Relaxed structures from a DFT study of gaseous CoBr2; name: cobalt dibromide

They can include metastable forms and fragments. An ion may have rearranged or come apart. Learned potentials proposed many of the starting structures.

The neutral form of CoBr2 (2 Br and 1 Co atoms, quartet), relaxed in ωB97X-D3(BJ):
3
pbc="F F F"
Co 0 0 0
Br -1.104 -1.87 -0.492
Br 1.105 1.87 0.492

The cation of CoBr2 (2 Br and 1 Co atoms, charge +1, quintet), relaxed in ωB97X-D3(BJ):
3
pbc="F F F"
Co 0.01 -0.007 0.003
Br -1.092 -1.83 -0.463
Br 1.083 1.837 0.46

The anion of CoBr2 (2 Br and 1 Co atoms, charge -1, triplet), relaxed in ωB97X-D3(BJ):
3
pbc="F F F"
Co 0 -0.002 -0.002
Br 1.97 0.938 -0.771
Br -1.97 -0.936 0.773
